Relaxed surfaces of SrNi4O8 (R-3m)

Miller indices refer to the conventional cell with roughly a = 5.7 Å, c = 17.9 Å. A slab's termination, or an adsorbate's site, needn't be the most stable one. Unless it was free, the lattice is the bulk crystal's, which may come from another functional.

A (0001) slab with CO added as an adsorbate (1 C, 32 Ni, 65 O and 8 Sr atoms, net moment 4 μB), relaxed in r2SCAN with the first 34 atoms held:
106
Lattice="5.6634 9.8093 0 -5.6634 9.8093 0 0 0 27.3059" pbc="T T F"
Sr -0.014 0.216 6.77
Sr -0.011 10.02 6.76
O -0.01 8.362 8.341
O -2.846 8.4 8.351
O 2.823 8.399 8.355
O -0.012 18.172 8.35
O -1.42 5.701 8.543
O 1.391 5.701 8.545
O -4.324 10.699 8.467
O -1.37 10.696 8.452
O 1.345 10.697 8.455
O 4.297 10.698 8.467
O -0.014 13.127 8.542
O -2.85 13.237 8.544
O 2.821 13.237 8.544
O -1.42 15.513 8.544
O 1.39 15.511 8.542
O -0.014 3.316 8.556
Ni -2.844 6.575 9.384
Ni -0.012 6.567 9.433
Ni 2.819 6.575 9.387
Ni -4.255 9.063 9.386
Ni -1.433 9.064 9.377
Ni 1.41 9.064 9.381
Ni 4.231 9.063 9.388
Ni -0.012 16.376 9.437
Ni -0.013 1.714 9.51
Ni -1.433 4.135 9.514
Ni 1.405 4.135 9.516
Ni -2.849 11.537 9.519
Ni -0.013 11.521 9.49
Ni 2.82 11.537 9.52
Ni -1.434 13.944 9.506
Ni 1.406 13.944 9.507
O -4.241 7.464 10.309
O -1.439 7.466 10.303
O 1.419 7.465 10.307
O 4.223 7.464 10.311
O -2.841 9.734 10.395
O 2.818 9.734 10.399
O -0.013 9.829 10.378
O 5.651 9.826 10.391
O -1.338 2.532 10.503
O 1.31 2.533 10.506
O -0.015 4.87 10.517
O -1.34 12.335 10.484
O 1.311 12.336 10.488
O -2.844 14.656 10.498
O -0.015 14.673 10.513
O 2.815 14.657 10.496
Sr -2.815 8.115 12.36
Sr 2.816 8.111 12.371
Sr -0.025 13.103 12.44
Sr -0.027 3.351 12.488
O -2.819 6.585 14.347
O -1.477 8.873 14.348
O -0.016 1.731 14.439
O -1.406 4.165 14.438
O 0.013 6.48 14.432
O 2.834 6.571 14.351
O -4.159 8.888 14.358
O 1.512 8.878 14.367
O 4.163 8.873 14.376
O -2.704 11.328 14.367
O 2.814 11.354 14.443
O 0.022 11.492 14.395
O 1.384 13.801 14.436
O 0.004 16.253 14.416
O 1.378 4.053 14.494
O -1.405 13.808 14.457
Ni -2.805 9.725 15.323
Ni 0.022 9.71 15.33
Ni -0.005 19.541 15.34
Ni -1.406 7.298 15.364
Ni 1.428 7.286 15.371
Ni 2.839 9.714 15.373
Ni -4.251 12.212 15.406
Ni -1.397 12.182 15.38
Ni 1.42 12.196 15.39
Ni 4.25 12.231 15.423
Ni -2.839 14.67 15.388
Ni 0.002 14.652 15.404
Ni 2.835 14.7 15.365
Ni -1.412 17.088 15.361
Ni 1.423 17.1 15.351
Ni -0.015 4.888 15.453
O -1.415 5.734 16.341
O 1.434 5.694 16.338
O 0.011 8.012 16.323
O -2.834 8.121 16.302
O 2.846 8.096 16.318
O -4.152 10.555 16.348
O -1.411 15.477 16.303
O 1.425 15.475 16.292
O 0.011 17.807 16.303
O 4.175 10.466 16.439
O -1.45 10.579 16.352
O 1.483 10.598 16.379
O -2.8 12.888 16.407
O 2.8 12.947 16.399
O 0.006 13.016 16.364
O -0.098 3.328 16.464
Sr -2.845 11.286 18.029
Sr 2.904 11.36 18.064
C -2.36 4.315 19.095
O -2.291 5.426 19.242

A (0001) slab with CO added as an adsorbate (1 C, 32 Ni, 65 O and 8 Sr atoms, net moment 4 μB), relaxed in r2SCAN with the first 34 atoms held:
106
Lattice="5.6634 9.8093 0 -5.6634 9.8093 0 0 0 27.3059" pbc="T T F"
Sr -0.014 0.216 6.77
Sr -0.011 10.02 6.76
O -0.01 8.362 8.341
O -2.846 8.4 8.351
O 2.823 8.399 8.355
O -0.012 18.172 8.35
O -1.42 5.701 8.543
O 1.391 5.701 8.545
O -4.324 10.699 8.467
O -1.37 10.696 8.452
O 1.345 10.697 8.455
O 4.297 10.698 8.467
O -0.014 13.127 8.542
O -2.85 13.237 8.544
O 2.821 13.237 8.544
O -1.42 15.513 8.544
O 1.39 15.511 8.542
O -0.014 3.316 8.556
Ni -2.844 6.575 9.384
Ni -0.012 6.567 9.433
Ni 2.819 6.575 9.387
Ni -4.255 9.063 9.386
Ni -1.433 9.064 9.377
Ni 1.41 9.064 9.381
Ni 4.231 9.063 9.388
Ni -0.012 16.376 9.437
Ni -0.013 1.714 9.51
Ni -1.433 4.135 9.514
Ni 1.405 4.135 9.516
Ni -2.849 11.537 9.519
Ni -0.013 11.521 9.49
Ni 2.82 11.537 9.52
Ni -1.434 13.944 9.506
Ni 1.406 13.944 9.507
O -4.243 7.463 10.307
O -1.438 7.465 10.301
O 1.417 7.464 10.303
O 4.224 7.463 10.309
O -2.841 9.733 10.395
O 2.818 9.734 10.398
O -0.013 9.829 10.377
O 5.652 9.826 10.391
O -1.337 2.533 10.506
O 1.309 2.533 10.509
O -0.015 4.867 10.522
O -1.337 12.337 10.487
O 1.311 12.337 10.488
O -2.844 14.656 10.498
O -0.015 14.675 10.511
O 2.815 14.657 10.498
Sr -2.821 8.09 12.347
Sr 2.803 8.093 12.347
Sr -0.008 13.129 12.446
Sr -0.024 3.337 12.51
O -2.84 6.564 14.327
O -0.012 6.581 14.339
O 2.82 6.568 14.321
O -4.17 8.883 14.331
O -1.505 8.881 14.313
O 1.485 8.882 14.308
O 4.151 8.885 14.331
O -2.718 11.346 14.357
O 2.707 11.352 14.366
O -0.009 11.518 14.374
O -0.009 16.249 14.405
O -0.018 1.76 14.486
O -1.415 13.817 14.473
O 1.401 13.817 14.484
O -1.393 4.005 14.588
O 1.365 4.011 14.564
Ni -1.425 7.306 15.323
Ni 1.404 7.308 15.318
Ni -2.819 9.723 15.302
Ni -0.012 9.714 15.276
Ni 2.8 9.727 15.302
Ni -1.43 17.101 15.329
Ni 1.409 17.099 15.331
Ni -0.013 19.536 15.316
Ni -4.205 12.18 15.416
Ni -1.406 12.188 15.386
Ni 1.392 12.187 15.394
Ni -2.847 14.681 15.404
Ni -0.01 14.665 15.419
Ni 2.824 14.678 15.422
Ni -0.013 4.921 15.457
Ni 4.192 12.184 15.459
O -1.441 5.752 16.321
O 1.422 5.752 16.312
O -0.01 8.024 16.278
O -2.849 8.121 16.273
O 2.826 8.123 16.27
O -4.15 10.543 16.335
O -1.467 10.573 16.332
O 1.437 10.565 16.316
O -1.426 15.508 16.294
O 1.401 15.51 16.301
O -0.011 17.822 16.274
O 4.126 10.541 16.35
O -2.782 12.875 16.436
O -0.013 13.013 16.377
O 2.761 12.862 16.467
O 0.024 3.083 17.103
Sr -2.86 11.25 18.083
Sr 2.794 11.188 18.123
C 0.085 2.669 18.267
O -0.738 2.313 19.111

A (0001) slab with CO added as an adsorbate (1 C, 32 Ni, 65 O and 8 Sr atoms, net moment 4 μB), relaxed in r2SCAN with the first 34 atoms held:
106
Lattice="5.6634 9.8093 0 -5.6634 9.8093 0 0 0 27.3059" pbc="T T F"
Sr -0.014 0.216 6.77
Sr -0.011 10.02 6.76
O -0.01 8.362 8.341
O -2.846 8.4 8.351
O 2.823 8.399 8.355
O -0.012 18.172 8.35
O -1.42 5.701 8.543
O 1.391 5.701 8.545
O -4.324 10.699 8.467
O -1.37 10.696 8.452
O 1.345 10.697 8.455
O 4.297 10.698 8.467
O -0.014 13.127 8.542
O -2.85 13.237 8.544
O 2.821 13.237 8.544
O -1.42 15.513 8.544
O 1.39 15.511 8.542
O -0.014 3.316 8.556
Ni -2.844 6.575 9.384
Ni -0.012 6.567 9.433
Ni 2.819 6.575 9.387
Ni -4.255 9.063 9.386
Ni -1.433 9.064 9.377
Ni 1.41 9.064 9.381
Ni 4.231 9.063 9.388
Ni -0.012 16.376 9.437
Ni -0.013 1.714 9.51
Ni -1.433 4.135 9.514
Ni 1.405 4.135 9.516
Ni -2.849 11.537 9.519
Ni -0.013 11.521 9.49
Ni 2.82 11.537 9.52
Ni -1.434 13.944 9.506
Ni 1.406 13.944 9.507
O -4.241 7.464 10.309
O -1.439 7.466 10.303
O 1.419 7.466 10.307
O 4.222 7.464 10.312
O -2.841 9.735 10.395
O 2.818 9.734 10.399
O -0.013 9.829 10.378
O 5.651 9.826 10.391
O -1.339 2.532 10.503
O 1.31 2.533 10.506
O -0.015 4.87 10.517
O -1.34 12.335 10.484
O 1.312 12.336 10.487
O -2.844 14.656 10.497
O -0.015 14.673 10.513
O 2.815 14.657 10.496
Sr -2.813 8.116 12.359
Sr 2.817 8.112 12.368
Sr -0.022 13.103 12.438
Sr -0.031 3.352 12.487
O -2.821 6.586 14.345
O 2.833 6.573 14.346
O -1.476 8.874 14.345
O -0.021 1.73 14.434
O -1.409 4.167 14.438
O 0.01 6.48 14.429
O -4.158 8.888 14.353
O 1.512 8.879 14.367
O 4.163 8.874 14.377
O -2.7 11.328 14.359
O 2.817 11.355 14.448
O 0.027 11.493 14.393
O -1.401 13.808 14.448
O 1.388 13.802 14.438
O 0.004 16.255 14.414
O 1.376 4.052 14.484
Ni -2.805 9.728 15.319
Ni 0.02 9.711 15.329
Ni 1.423 17.102 15.348
Ni -0.004 19.542 15.337
Ni -0.017 4.888 15.449
Ni -1.407 7.299 15.362
Ni 1.427 7.286 15.368
Ni 2.839 9.713 15.375
Ni -4.25 12.211 15.396
Ni -1.395 12.183 15.374
Ni 1.422 12.198 15.393
Ni 4.25 12.232 15.422
Ni -2.839 14.669 15.374
Ni 0.003 14.653 15.401
Ni 2.835 14.702 15.37
Ni -1.412 17.088 15.358
O -1.415 5.735 16.34
O 1.435 5.691 16.331
O 0.011 8.011 16.321
O -2.835 8.123 16.299
O 2.845 8.094 16.317
O -4.153 10.56 16.338
O -1.45 10.582 16.345
O -1.415 15.474 16.298
O 1.422 15.479 16.29
O 0.01 17.807 16.301
O 4.174 10.462 16.446
O 1.483 10.598 16.384
O -2.798 12.889 16.392
O 0.006 13.018 16.362
O 2.802 12.95 16.406
O -0.096 3.326 16.457
Sr -2.853 11.293 18.043
Sr 2.9 11.361 18.045
C -3.118 14.053 19.087
O 2.524 5.358 19.216

A (0001) slab with CO added as an adsorbate (1 C, 32 Ni, 65 O and 8 Sr atoms, net moment 4 μB), relaxed in r2SCAN with the first 34 atoms held:
106
Lattice="5.6634 9.8093 0 -5.6634 9.8093 0 0 0 27.3059" pbc="T T F"
Sr -0.014 0.216 6.77
Sr -0.011 10.02 6.76
O -0.01 8.362 8.341
O -2.846 8.4 8.351
O 2.823 8.399 8.355
O -0.012 18.172 8.35
O -1.42 5.701 8.543
O 1.391 5.701 8.545
O -4.324 10.699 8.467
O -1.37 10.696 8.452
O 1.345 10.697 8.455
O 4.297 10.698 8.467
O -0.014 13.127 8.542
O -2.85 13.237 8.544
O 2.821 13.237 8.544
O -1.42 15.513 8.544
O 1.39 15.511 8.542
O -0.014 3.316 8.556
Ni -2.844 6.575 9.384
Ni -0.012 6.567 9.433
Ni 2.819 6.575 9.387
Ni -4.255 9.063 9.386
Ni -1.433 9.064 9.377
Ni 1.41 9.064 9.381
Ni 4.231 9.063 9.388
Ni -0.012 16.376 9.437
Ni -0.013 1.714 9.51
Ni -1.433 4.135 9.514
Ni 1.405 4.135 9.516
Ni -2.849 11.537 9.519
Ni -0.013 11.521 9.49
Ni 2.82 11.537 9.52
Ni -1.434 13.944 9.506
Ni 1.406 13.944 9.507
O -4.243 7.463 10.306
O -1.438 7.465 10.3
O 1.417 7.464 10.303
O 4.223 7.463 10.31
O -2.841 9.734 10.394
O 2.818 9.734 10.398
O -0.013 9.829 10.377
O 5.652 9.826 10.391
O -1.336 2.533 10.507
O 1.31 2.533 10.507
O -0.015 4.867 10.522
O -1.338 12.336 10.486
O 1.31 12.337 10.489
O -2.844 14.656 10.499
O -0.015 14.675 10.511
O 2.815 14.657 10.496
Sr -2.823 8.094 12.345
Sr 2.8 8.089 12.349
Sr -0.02 13.128 12.445
Sr -0.002 3.337 12.509
O -2.842 6.567 14.32
O -0.01 6.58 14.338
O 2.819 6.563 14.328
O -4.173 8.885 14.33
O -1.508 8.882 14.307
O 1.483 8.879 14.313
O 4.147 8.883 14.333
O 2.695 11.344 14.356
O -2.731 11.352 14.364
O -0.015 11.517 14.373
O -0.013 16.248 14.405
O -0.006 1.759 14.485
O -1.424 13.817 14.484
O 1.39 13.815 14.47
O -1.389 4.011 14.562
O 1.37 4.004 14.585
Ni -1.426 7.307 15.317
Ni 1.403 7.305 15.323
Ni -2.823 9.726 15.3
Ni -0.011 9.713 15.276
Ni 2.797 9.722 15.303
Ni -1.431 17.099 15.332
Ni 1.408 17.1 15.328
Ni -0.009 19.536 15.317
Ni -1.415 12.187 15.393
Ni 1.383 12.187 15.384
Ni 4.182 12.18 15.415
Ni -2.846 14.678 15.422
Ni -0.012 14.664 15.418
Ni 2.824 14.68 15.401
Ni -0.01 4.92 15.456
Ni -4.215 12.184 15.457
O -1.443 5.751 16.31
O 1.419 5.75 16.321
O -0.013 8.023 16.277
O -2.848 8.121 16.268
O 2.826 8.121 16.274
O -4.148 10.541 16.348
O 4.127 10.544 16.337
O -1.459 10.564 16.315
O 1.443 10.573 16.331
O -1.422 15.509 16.302
O 1.405 15.506 16.292
O -0.01 17.821 16.274
O 2.757 12.876 16.434
O -0.011 13.013 16.375
O -2.784 12.862 16.465
O -0.043 3.086 17.088
Sr -2.817 11.188 18.122
Sr 2.833 11.252 18.083
C -0.111 2.669 18.251
O 0.707 2.306 19.097

A (0001) slab (32 Ni, 64 O and 8 Sr atoms, net moment 4 μB), relaxed in r2SCAN with the first 34 atoms held:
104
Lattice="5.6634 9.8093 0 -5.6634 9.8093 0 0 0 27.3059" pbc="T T F"
Sr -0.014 0.216 6.77
Sr -0.011 10.02 6.76
O -0.01 8.362 8.341
O -2.846 8.4 8.351
O 2.823 8.399 8.355
O -0.012 18.172 8.35
O -1.42 5.701 8.543
O 1.391 5.701 8.545
O -4.324 10.699 8.467
O -1.37 10.696 8.452
O 1.345 10.697 8.455
O 4.297 10.698 8.467
O -0.014 13.127 8.542
O -2.85 13.237 8.544
O 2.821 13.237 8.544
O -1.42 15.513 8.544
O 1.39 15.511 8.542
O -0.014 3.316 8.556
Ni -2.844 6.575 9.384
Ni -0.012 6.567 9.433
Ni 2.819 6.575 9.387
Ni -4.255 9.063 9.386
Ni -1.433 9.064 9.377
Ni 1.41 9.064 9.381
Ni 4.231 9.063 9.388
Ni -0.012 16.376 9.437
Ni -0.013 1.714 9.51
Ni -1.433 4.135 9.514
Ni 1.405 4.135 9.516
Ni -2.849 11.537 9.519
Ni -0.013 11.521 9.49
Ni 2.82 11.537 9.52
Ni -1.434 13.944 9.506
Ni 1.406 13.944 9.507
O -4.241 7.464 10.309
O -1.438 7.466 10.303
O 1.419 7.466 10.307
O 4.223 7.464 10.311
O -2.841 9.735 10.395
O 2.818 9.734 10.399
O -0.013 9.829 10.378
O 5.651 9.826 10.391
O -1.339 2.532 10.503
O 1.31 2.533 10.506
O -0.015 4.87 10.517
O -1.34 12.335 10.484
O 1.311 12.336 10.488
O -2.844 14.656 10.498
O -0.015 14.673 10.513
O 2.815 14.657 10.496
Sr -2.813 8.114 12.359
Sr 2.816 8.109 12.369
Sr -0.024 13.104 12.439
Sr -0.029 3.352 12.489
O -2.82 6.585 14.345
O 2.834 6.57 14.348
O -1.475 8.874 14.346
O -0.016 1.728 14.435
O -1.41 4.168 14.436
O 0.012 6.478 14.431
O -4.157 8.888 14.355
O 1.513 8.878 14.367
O 4.163 8.874 14.376
O -2.701 11.326 14.365
O 0.026 11.493 14.395
O 1.387 13.801 14.438
O 0.004 16.253 14.414
O 1.377 4.053 14.49
O 2.821 11.356 14.45
O -1.404 13.807 14.455
Ni -2.804 9.724 15.32
Ni 0.022 9.71 15.329
Ni 1.423 17.1 15.348
Ni -0.005 19.54 15.338
Ni -1.406 7.297 15.362
Ni 1.428 7.285 15.369
Ni 2.84 9.712 15.375
Ni -4.25 12.209 15.4
Ni -1.395 12.182 15.378
Ni 1.422 12.197 15.394
Ni 4.25 12.231 15.422
Ni -2.839 14.669 15.384
Ni 0.002 14.652 15.403
Ni 2.835 14.701 15.369
Ni -1.412 17.087 15.359
Ni -0.017 4.887 15.451
O -1.415 5.734 16.34
O 1.434 5.693 16.334
O 0.011 8.01 16.322
O -2.834 8.121 16.299
O 2.845 8.093 16.316
O -4.152 10.553 16.346
O -1.412 15.477 16.3
O 1.423 15.479 16.29
O 0.01 17.806 16.3
O 4.176 10.458 16.449
O -1.448 10.579 16.35
O 1.483 10.597 16.384
O -2.8 12.887 16.402
O 0.007 13.016 16.364
O 2.801 12.951 16.406
O -0.101 3.321 16.454
Sr -2.846 11.286 18.025
Sr 2.902 11.362 18.044

A (0001) slab with H2O added as an adsorbate (2 H, 32 Ni, 65 O and 8 Sr atoms, net moment 4 μB), relaxed in r2SCAN with the first 34 atoms held:
107
Lattice="5.6634 9.8093 0 -5.6634 9.8093 0 0 0 27.3059" pbc="T T F"
Sr -0.014 0.216 6.77
Sr -0.011 10.02 6.76
O -0.01 8.362 8.341
O -2.846 8.4 8.351
O 2.823 8.399 8.355
O -0.012 18.172 8.35
O -1.42 5.701 8.543
O 1.391 5.701 8.545
O -4.324 10.699 8.467
O -1.37 10.696 8.452
O 1.345 10.697 8.455
O 4.297 10.698 8.467
O -0.014 13.127 8.542
O -2.85 13.237 8.544
O 2.821 13.237 8.544
O -1.42 15.513 8.544
O 1.39 15.511 8.542
O -0.014 3.316 8.556
Ni -2.844 6.575 9.384
Ni -0.012 6.567 9.433
Ni 2.819 6.575 9.387
Ni -4.255 9.063 9.386
Ni -1.433 9.064 9.377
Ni 1.41 9.064 9.381
Ni 4.231 9.063 9.388
Ni -0.012 16.376 9.437
Ni -0.013 1.714 9.51
Ni -1.433 4.135 9.514
Ni 1.405 4.135 9.516
Ni -2.849 11.537 9.519
Ni -0.013 11.521 9.49
Ni 2.82 11.537 9.52
Ni -1.434 13.944 9.506
Ni 1.406 13.944 9.507
O -4.24 7.463 10.309
O -1.436 7.466 10.302
O 1.415 7.465 10.304
O 4.22 7.464 10.312
O -2.841 9.734 10.395
O 2.818 9.734 10.399
O -0.013 9.829 10.379
O 5.652 9.826 10.389
O -1.338 2.534 10.504
O 1.311 2.534 10.505
O -0.015 4.878 10.513
O -1.339 12.335 10.486
O 1.311 12.336 10.488
O -2.845 14.656 10.498
O -0.015 14.666 10.517
O 2.816 14.657 10.497
Sr -2.792 8.107 12.359
Sr 2.771 8.106 12.361
Sr -0.014 3.387 12.469
Sr -0.015 13.068 12.468
O -0.013 1.772 14.342
O -2.82 6.566 14.348
O 2.797 6.566 14.35
O -4.148 8.858 14.302
O 4.125 8.858 14.303
O -1.469 8.873 14.383
O 1.446 8.873 14.383
O -2.691 11.332 14.362
O 2.666 11.331 14.362
O -0.012 16.235 14.401
O -1.402 4.086 14.505
O 1.378 4.085 14.505
O -0.012 6.463 14.454
O -0.012 11.482 14.468
O -1.404 13.795 14.482
O 1.379 13.794 14.481
Ni -0.012 19.526 15.201
Ni -2.822 9.73 15.317
Ni 2.798 9.73 15.318
Ni -4.235 12.208 15.338
Ni 4.21 12.208 15.338
Ni -1.433 17.092 15.325
Ni 1.409 17.092 15.324
Ni -1.431 7.301 15.382
Ni 1.407 7.301 15.383
Ni -0.012 9.728 15.434
Ni -1.423 12.178 15.44
Ni 1.399 12.178 15.439
Ni -0.012 14.647 15.423
Ni -2.844 14.677 15.406
Ni 2.82 14.677 15.405
Ni -0.012 4.928 15.482
O -4.212 10.551 16.232
O 4.188 10.55 16.233
O -0.012 17.827 16.246
O -2.865 8.119 16.289
O 2.842 8.12 16.29
O -1.432 15.491 16.298
O 1.408 15.491 16.297
O -1.441 5.729 16.361
O 1.417 5.728 16.361
O -0.012 8.008 16.355
O -1.548 10.59 16.418
O 1.524 10.591 16.419
O -2.841 12.886 16.414
O 2.816 12.886 16.413
O -0.012 13.029 16.41
O -0.013 3.364 16.523
H -0.01 3.377 17.498
Sr -3.311 11.345 18.145
Sr 3.29 11.348 18.145
O -0.01 2.119 18.999
H -0.009 2.711 19.757

A (0001) slab with H2O added as an adsorbate (2 H, 32 Ni, 65 O and 8 Sr atoms, net moment 4 μB), relaxed in r2SCAN with the first 34 atoms held:
107
Lattice="5.6634 9.8093 0 -5.6634 9.8093 0 0 0 27.3059" pbc="T T F"
Sr -0.014 0.216 6.77
Sr -0.011 10.02 6.76
O -0.01 8.362 8.341
O -2.846 8.4 8.351
O 2.823 8.399 8.355
O -0.012 18.172 8.35
O -1.42 5.701 8.543
O 1.391 5.701 8.545
O -4.324 10.699 8.467
O -1.37 10.696 8.452
O 1.345 10.697 8.455
O 4.297 10.698 8.467
O -0.014 13.127 8.542
O -2.85 13.237 8.544
O 2.821 13.237 8.544
O -1.42 15.513 8.544
O 1.39 15.511 8.542
O -0.014 3.316 8.556
Ni -2.844 6.575 9.384
Ni -0.012 6.567 9.433
Ni 2.819 6.575 9.387
Ni -4.255 9.063 9.386
Ni -1.433 9.064 9.377
Ni 1.41 9.064 9.381
Ni 4.231 9.063 9.388
Ni -0.012 16.376 9.437
Ni -0.013 1.714 9.51
Ni -1.433 4.135 9.514
Ni 1.405 4.135 9.516
Ni -2.849 11.537 9.519
Ni -0.013 11.521 9.49
Ni 2.82 11.537 9.52
Ni -1.434 13.944 9.506
Ni 1.406 13.944 9.507
O -4.24 7.463 10.309
O -1.437 7.466 10.302
O 1.415 7.465 10.305
O 4.22 7.464 10.311
O -2.841 9.734 10.395
O 2.818 9.734 10.398
O -0.013 9.829 10.379
O 5.652 9.826 10.389
O -1.337 2.534 10.505
O 1.31 2.534 10.506
O -0.015 4.875 10.515
O -1.339 12.335 10.486
O 1.312 12.336 10.488
O -2.845 14.656 10.498
O -0.015 14.668 10.516
O 2.816 14.657 10.497
Sr -2.799 8.106 12.358
Sr 2.778 8.105 12.359
Sr -0.012 3.378 12.475
Sr -0.015 13.074 12.462
O -2.823 6.563 14.346
O 2.802 6.564 14.347
O -4.151 8.862 14.31
O 4.13 8.862 14.31
O -0.011 1.763 14.363
O -0.011 6.459 14.449
O -1.473 8.866 14.373
O 1.451 8.867 14.373
O -2.694 11.328 14.363
O 2.668 11.325 14.36
O -0.011 16.235 14.4
O -1.4 4.079 14.509
O 1.379 4.078 14.509
O -0.012 11.483 14.451
O -1.405 13.794 14.477
O 1.381 13.793 14.475
Ni -0.01 19.529 15.221
Ni -2.82 9.726 15.318
Ni 2.798 9.726 15.317
Ni -1.431 17.092 15.326
Ni 1.41 17.091 15.325
Ni -1.43 7.297 15.377
Ni 1.409 7.297 15.377
Ni -0.011 9.721 15.409
Ni -4.233 12.204 15.356
Ni -1.42 12.176 15.429
Ni 1.397 12.175 15.427
Ni 4.211 12.204 15.355
Ni -0.011 14.646 15.417
Ni -2.843 14.674 15.405
Ni 2.821 14.674 15.403
Ni -0.01 4.927 15.482
O -0.01 17.824 16.25
O -0.011 8.005 16.345
O -2.861 8.115 16.288
O 2.84 8.116 16.288
O -4.192 10.549 16.259
O 4.171 10.549 16.257
O -1.429 15.489 16.294
O 1.409 15.488 16.293
O -1.44 5.728 16.36
O 1.42 5.727 16.36
O -1.53 10.583 16.404
O 1.509 10.584 16.403
O -2.831 12.883 16.416
O 2.809 12.883 16.413
O -0.01 13.025 16.401
O -0.01 3.358 16.509
H -0.012 3.281 17.482
H -0.011 1.074 17.883
Sr -3.18 11.325 18.162
Sr 3.158 11.326 18.16
O -0.011 1.654 18.663

A (0001) slab with H2O added as an adsorbate (2 H, 32 Ni, 65 O and 8 Sr atoms, net moment 4 μB), relaxed in r2SCAN with the first 34 atoms held:
107
Lattice="5.6634 9.8093 0 -5.6634 9.8093 0 0 0 27.3059" pbc="T T F"
Sr -0.014 0.216 6.77
Sr -0.011 10.02 6.76
O -0.01 8.362 8.341
O -2.846 8.4 8.351
O 2.823 8.399 8.355
O -0.012 18.172 8.35
O -1.42 5.701 8.543
O 1.391 5.701 8.545
O -4.324 10.699 8.467
O -1.37 10.696 8.452
O 1.345 10.697 8.455
O 4.297 10.698 8.467
O -0.014 13.127 8.542
O -2.85 13.237 8.544
O 2.821 13.237 8.544
O -1.42 15.513 8.544
O 1.39 15.511 8.542
O -0.014 3.316 8.556
Ni -2.844 6.575 9.384
Ni -0.012 6.567 9.433
Ni 2.819 6.575 9.387
Ni -4.255 9.063 9.386
Ni -1.433 9.064 9.377
Ni 1.41 9.064 9.381
Ni 4.231 9.063 9.388
Ni -0.012 16.376 9.437
Ni -0.013 1.714 9.51
Ni -1.433 4.135 9.514
Ni 1.405 4.135 9.516
Ni -2.849 11.537 9.519
Ni -0.013 11.521 9.49
Ni 2.82 11.537 9.52
Ni -1.434 13.944 9.506
Ni 1.406 13.944 9.507
O -4.242 7.463 10.308
O -1.44 7.467 10.305
O 1.416 7.464 10.306
O 4.22 7.464 10.313
O -2.841 9.735 10.394
O 2.818 9.726 10.406
O -0.013 9.829 10.378
O 5.652 9.826 10.39
O -1.338 2.533 10.504
O 1.311 2.533 10.506
O -0.015 4.877 10.513
O -1.337 12.336 10.486
O 1.317 12.333 10.481
O -2.845 14.657 10.498
O -0.014 14.671 10.512
O 2.816 14.656 10.497
Sr -2.841 8.129 12.368
Sr 2.769 8.08 12.394
Sr 0.022 13.091 12.44
Sr -0.016 3.382 12.46
O -4.208 8.905 14.332
O 1.482 8.982 14.316
O -2.736 11.367 14.326
O -0.079 1.764 14.362
O -2.905 6.602 14.357
O -1.518 8.88 14.377
O 4.104 8.851 14.358
O 2.76 11.42 14.408
O -0.007 11.508 14.416
O -1.363 13.817 14.385
O -0.066 16.276 14.427
O -1.482 4.07 14.457
O 1.275 4.124 14.531
O -0.121 6.423 14.491
O 2.723 6.477 14.481
O 1.364 13.851 14.474
Ni 1.365 2.441 15.342
Ni -2.858 9.773 15.31
Ni 5.612 9.753 15.281
Ni 2.791 4.866 15.405
Ni -1.506 7.316 15.389
Ni 1.321 7.321 15.405
Ni 4.185 7.3 15.39
Ni -0.017 9.745 15.375
Ni 2.78 9.758 15.351
Ni -1.431 12.219 15.352
Ni 1.384 12.203 15.43
Ni 4.159 12.23 15.357
Ni -0.049 14.673 15.406
Ni 2.735 14.696 15.404
Ni 1.349 17.133 15.35
Ni -0.168 4.868 15.5
O -0.08 8.043 16.344
O -2.916 8.168 16.299
O 2.805 8.173 16.326
O -4.208 10.635 16.273
O -1.539 10.636 16.343
O 4.157 10.623 16.303
O -2.842 13.011 16.318
O -1.455 15.463 16.32
O 1.332 15.532 16.32
O -0.062 17.856 16.293
O -1.571 5.71 16.369
O 1.464 10.615 16.352
O 2.781 12.914 16.422
O -0.047 13.037 16.36
O -0.23 3.25 16.466
O 1.152 5.616 16.581
H 0.79 5.967 17.404
Sr -3.044 11.444 18.124
Sr 4.178 11.959 18.23
O 0.595 1.904 19.462
H 0.615 1.846 20.419
